Relaxed point defects in NaLi3GeO4 (I41/a)

Each is one defect in a periodic cell, named by the atoms that it adds and removes. Nearby atoms may have rearranged, and its site needn't be the most stable one. Unless it was free, the lattice is the bulk crystal's, which may come from another functional.

One interstitial Li atom (Ge8Li25Na8O32), relaxed in r2SCAN with the lattice free:
73
Lattice="-5.5555 -5.5555 6.3998 5.5554 -5.5554 -6.3997 5.5555 -5.5554 6.3998" pbc="T T T"
Ge 5.237 -6.341 -3.941
O 3.795 -7.345 -3.848
O 6.269 -6.414 -2.517
Li 3.841 -8.635 -2.373
Li 7.35 -8.007 -2.372
Na 2.742 -5.787 -1.863
Li 1.651 -8.217 -0.9
Li 5.909 -10.076 -0.848
Li 5.281 -6.567 -0.848
O 1.965 -3.629 -0.797
O 7.503 -8.995 -0.703
O 3.688 -7.647 -0.703
O 4.614 -4.648 -0.698
O 4.619 -10.122 0.628
Li 0.264 -10.029 0.685
Ge 3.614 -8.68 0.721
Ge 7.576 -7.963 0.721
Li -0.185 -6.614 0.685
O 1.929 -9.2 0.843
Li 1.482 -2.771 0.862
O -0.511 -4.421 0.98
O 0.591 -1.111 0.98
Na 8.07 -10.968 1.288
Na 3.12 -5.674 1.288
Na 2.687 -11.401 1.892
O 7.25 -8.872 2.2
O 3.94 -7.771 2.199
O -0.839 -10.211 2.336
Li 5.59 -9.763 2.318
Li 5.6 -6.879 2.317
O 0.918 -6.432 2.336
O 6.176 -12.194 2.416
Li -1.668 -8.546 2.495
Li 1.747 -8.097 2.495
Ge 0.398 -4.746 2.458
O 1.84 -3.742 2.551
O 3.713 -12.896 3.878
Ge 5.208 -11.953 3.885
Li 3.821 -8.591 3.945
Li 7.37 -8.051 3.945
O -0.634 -4.673 3.883
O 4.732 -10.247 3.976
Li 0.144 -9.933 4.08
Li -0.065 -6.71 4.08
O 1.737 -8.91 4.241
O -1.658 -7.732 4.241
Na 2.892 -5.301 4.537
Na 2.574 -11.024 5.043
Na -2.495 -5.619 5.042
O 5.006 -15.574 5.339
O 6.184 -12.179 5.339
Li 3.984 -13.981 5.499
Li 5.865 -10.096 5.634
O 3.669 -7.458 5.603
Li 5.325 -6.547 5.634
Ge -1.884 -8.708 5.694
Ge 1.963 -7.934 5.694
O 1.021 -6.439 5.702
O 1.016 -12.076 7.028
Li 0.384 -10.335 7.087
Li -0.305 -6.307 7.087
O 3.705 -12.998 7.243
O 1.723 -8.903 7.163
O -1.643 -7.74 7.163
Li 4.153 -8.316 7.262
Li 0.039 -8.321 7.989
Na 2.948 -10.796 8.291
O -0.542 -10.004 8.816
Li -1.974 -8.665 8.892
Li 2.054 -7.977 8.892
Ge 0.427 -10.245 10.285
O 1.922 -9.302 10.278
O 0.903 -11.951 10.376
